Relaxed structures: W on AlGaAs2(001)

The contact is strained to fit the semiconductor's face, in one or more orientations, and the learned potential PET-MAD chose the terminations. DFT then relaxed each cell, with the semiconductor's middle held.

A periodic cell with two interfaces (Al18As41Ga20W64), relaxed in r2SCAN:
143
Lattice="4.0147 8.0294 0 -8.0294 4.0147 0 -0.9049 1.5841 34.5016" pbc="T T T"
As -6.022 4.015 0
As -2.007 4.015 0
As 2.007 4.015 0
As -2.007 8.029 0
As 2.007 8.029 0
Al -2.007 2.007 1.411
Al -6.022 6.022 1.411
Al -2.007 6.022 1.411
Al 2.007 6.022 1.411
Al -2.007 10.037 1.411
As 0 2.007 2.822
As -4.015 6.022 2.822
As 0 6.022 2.822
As -4.015 10.037 2.822
As 0 10.037 2.822
Ga -4.015 4.015 4.245
Ga 0 4.015 4.245
Ga -4.015 8.029 4.245
Ga 0 8.029 4.245
Ga -4.015 12.044 4.245
As -2.008 4.015 5.658
As -6.019 4.083 5.674
As -6.025 7.962 5.674
As -2.014 7.961 5.668
As 2.013 8.097 5.668
Al 1.844 6.023 6.949
Al -1.854 10.035 6.948
Al -2.08 2.07 7.151
Al -1.943 5.959 7.153
Al -6.025 6.022 7.253
As -4.02 10.037 8.109
As 0.03 5.821 8.555
As -0.039 10.236 8.554
As -0.069 2.243 8.679
As -3.955 5.79 8.685
Ga -4.269 12.005 9.445
Ga -3.762 8.074 9.453
Ga -0.005 8.028 9.622
Ga -0.022 2.995 11.261
Ga -4.011 5.045 11.267
As 2.055 7.088 11.305
As -2.073 8.982 11.305
As -2.947 2.102 11.45
As -6.967 4.076 11.52
As -1.087 5.938 11.452
As -5.099 7.975 11.521
W -0.01 8.036 12.61
W -5.038 2.94 12.841
W 1.001 5.1 12.841
W -4.023 10.045 12.831
W -1.039 0.952 12.882
W -2.015 4.019 12.908
W -6.033 6.026 12.9
W -2.993 7.092 12.887
W -3.023 1.996 14.369
W -0.005 3.032 14.365
W -7.032 4.013 14.397
W -4.027 5.008 14.363
W -1.009 6.046 14.368
W 1.994 7.025 14.382
W -5.03 8.044 14.394
W -2.011 9.049 14.386
W -2.017 4.021 15.991
W 0.987 5.029 15.98
W -6.03 6.026 15.991
W -3.021 7.029 15.988
W -0.01 8.038 15.962
W 3.003 9.041 15.985
W -4.024 10.044 15.983
W -1.003 11.044 15.984
W -0.01 3.019 17.512
W -4.024 5.022 17.518
W -1.015 6.028 17.52
W 1.995 7.034 17.523
W -5.029 8.039 17.517
W -2.017 9.037 17.527
W 0.995 10.045 17.526
W -3.019 12.047 17.523
W -2.019 4.021 19.146
W 0.992 5.029 19.136
W -6.028 6.027 19.14
W -3.019 7.032 19.148
W -0.011 8.037 19.149
W 2.999 9.04 19.141
W -4.023 10.044 19.136
W -1.013 11.043 19.15
W -0.006 3.022 20.647
W -4.015 5.022 20.677
W -1.013 6.026 20.687
W 1.997 7.033 20.682
W -5.028 8.033 20.66
W -2.013 9.036 20.7
W 0.993 10.045 20.689
W -3.02 12.048 20.679
W -2.025 4.022 22.299
W 0.994 5.05 22.272
W -6.014 6 22.287
W -3.006 7.021 22.304
W -0.022 8.033 22.313
W 2.996 9.021 22.27
W -4.017 10.067 22.28
W -1.017 11.047 22.302
W 0.007 2.987 23.673
W -4.983 8.07 23.699
W -4.011 4.997 23.817
W -3.039 11.962 23.85
W -1.005 6.074 23.882
W 2.018 7.104 23.862
W -2.049 9.09 23.897
W 0.957 9.988 23.853
Al 0.993 4.895 25.189
As -3.091 7.008 25.201
Al -1.844 3.937 25.283
Al -6.05 6.144 25.256
As -0.034 8.059 25.339
As 3.088 9.236 25.308
As -4.236 9.955 25.349
As -0.997 11.061 25.325
Ga -0.879 9.568 27.381
Ga -0.982 4.963 27.458
Ga -4.983 6.224 27.505
Ga -0.929 2.221 27.602
Ga -4.808 8.802 27.569
As 1.099 5.576 28.708
As -2.957 5.601 28.801
As -6.954 5.602 28.885
As -2.861 9.6 28.854
As 1.085 9.619 28.85
Al -2.912 3.591 30.246
Al -6.927 7.606 30.246
Al -2.912 7.606 30.246
Al 1.102 7.606 30.246
Al -2.912 11.621 30.246
As -4.92 3.591 31.657
As -0.905 3.591 31.657
As -4.92 7.606 31.657
As -0.905 7.606 31.657
As -4.92 11.621 31.657
Ga -0.905 1.584 33.079
Ga -4.92 5.599 33.079
Ga -0.905 5.599 33.079
Ga -4.92 9.614 33.079
Ga -0.905 9.614 33.079

A periodic cell with two interfaces (Al17As35Ga17W54), relaxed in r2SCAN:
123
Lattice="8.0294 0 0 0 8.0294 0 -2.4228 -1.1701 37.2118" pbc="T T T"
As 2.007 0 0
As 6.022 0 0
As 2.007 4.015 0
As 6.022 4.015 0
Al 2.007 2.007 1.411
Al 6.022 2.007 1.411
Al 2.007 6.022 1.411
Al 6.022 6.022 1.411
As 0 2.007 2.822
As 4.015 2.007 2.822
As 0 6.022 2.822
As 4.015 6.022 2.822
Ga 0 0 4.245
Ga 4.015 0 4.245
Ga 0 4.015 4.245
Ga 4.015 4.015 4.245
As 1.971 0.024 5.686
As 6.058 -0.022 5.685
As 2.012 4.008 5.659
As 6.02 4.021 5.661
Al 1.991 2.036 7.128
Al 6.074 2.014 7.063
Al 1.953 6.016 7.057
Al 6.051 5.997 7.124
As 4.069 1.882 8.432
As 3.966 6.141 8.409
As -0.024 2.277 8.593
As 0.031 5.749 8.596
Ga 0.018 0.006 9.373
Ga 4.01 4.017 9.521
Ga 4.032 -0.019 10.065
As 6.251 -0.136 11.126
As 1.818 0.131 11.14
Ga -0.23 2.496 11.207
Al 0.195 5.65 11.212
As 2.51 3.568 11.408
As 5.459 4.571 11.42
W 1.393 1.763 13.22
W 3.998 0.032 13.296
W 6.68 0.969 13.336
W 4.035 2.709 13.313
W 6.722 3.602 13.324
W 1.289 4.501 13.349
W 3.962 5.392 13.326
W 6.616 6.326 13.253
W 1.318 7.118 13.352
W -0.017 0.037 15.517
W 2.677 0.912 15.48
W 5.357 1.829 15.528
W 0.015 2.705 15.527
W 2.67 3.58 15.511
W 5.328 4.511 15.51
W -0.047 5.385 15.535
W 2.642 6.268 15.538
W 5.322 7.184 15.484
W 4.001 0.034 17.736
W 6.673 0.924 17.732
W 1.328 1.817 17.74
W 4.004 2.707 17.738
W 6.676 3.602 17.744
W 1.32 4.492 17.742
W 3.996 5.386 17.736
W 6.67 6.283 17.739
W 1.327 7.171 17.738
W -0.011 0.035 19.97
W 2.664 0.923 19.974
W 5.335 1.82 19.973
W -0.018 2.703 19.973
W 2.662 3.609 19.973
W 5.342 4.495 19.975
W -0.017 5.384 19.975
W 2.665 6.276 19.972
W 5.337 7.169 19.973
W 3.996 0.034 22.2
W -1.329 0.921 22.183
W 1.325 1.829 22.204
W 3.974 2.713 22.177
W -1.375 3.615 22.216
W 1.314 4.474 22.186
W 4.011 5.39 22.226
W -1.332 6.28 22.195
W 1.331 7.168 22.195
W 5.355 1.849 24.316
W 0.033 0.045 24.383
W 2.668 0.878 24.441
W 2.638 3.607 24.427
W 5.337 4.503 24.403
W -0.01 5.385 24.375
W 2.633 6.206 24.385
W -0.057 2.735 24.525
W 5.343 7.194 24.451
As 4.016 2.552 26.311
As 3.649 -0.694 26.379
As -0.947 6.633 26.36
Al -1.472 1.1 26.466
Ga 1.137 1.584 26.504
Al -0.357 4.195 26.911
Al 3.312 4.92 26.95
Al 3.74 0.931 28.164
As 5.549 4.709 28.424
As 1.469 4.767 28.589
As 6.001 0.839 28.883
As 1.469 0.921 28.858
Ga 5.687 6.656 30
Ga 5.602 2.936 30.119
Ga 1.535 6.738 30.064
Ga 1.567 2.949 30.205
As 3.621 6.837 31.447
As -0.421 6.826 31.546
As -0.446 2.879 31.587
As 3.604 2.851 31.564
Al -0.416 0.837 32.956
Al 3.599 0.837 32.956
Al -0.416 4.852 32.956
Al 3.599 4.852 32.956
As 1.592 0.837 34.367
As 5.607 0.837 34.367
As 1.592 4.852 34.367
As 5.607 4.852 34.367
Ga 1.592 2.845 35.79
Ga 5.607 2.845 35.79
Ga 1.592 6.859 35.79
Ga 5.607 6.859 35.79
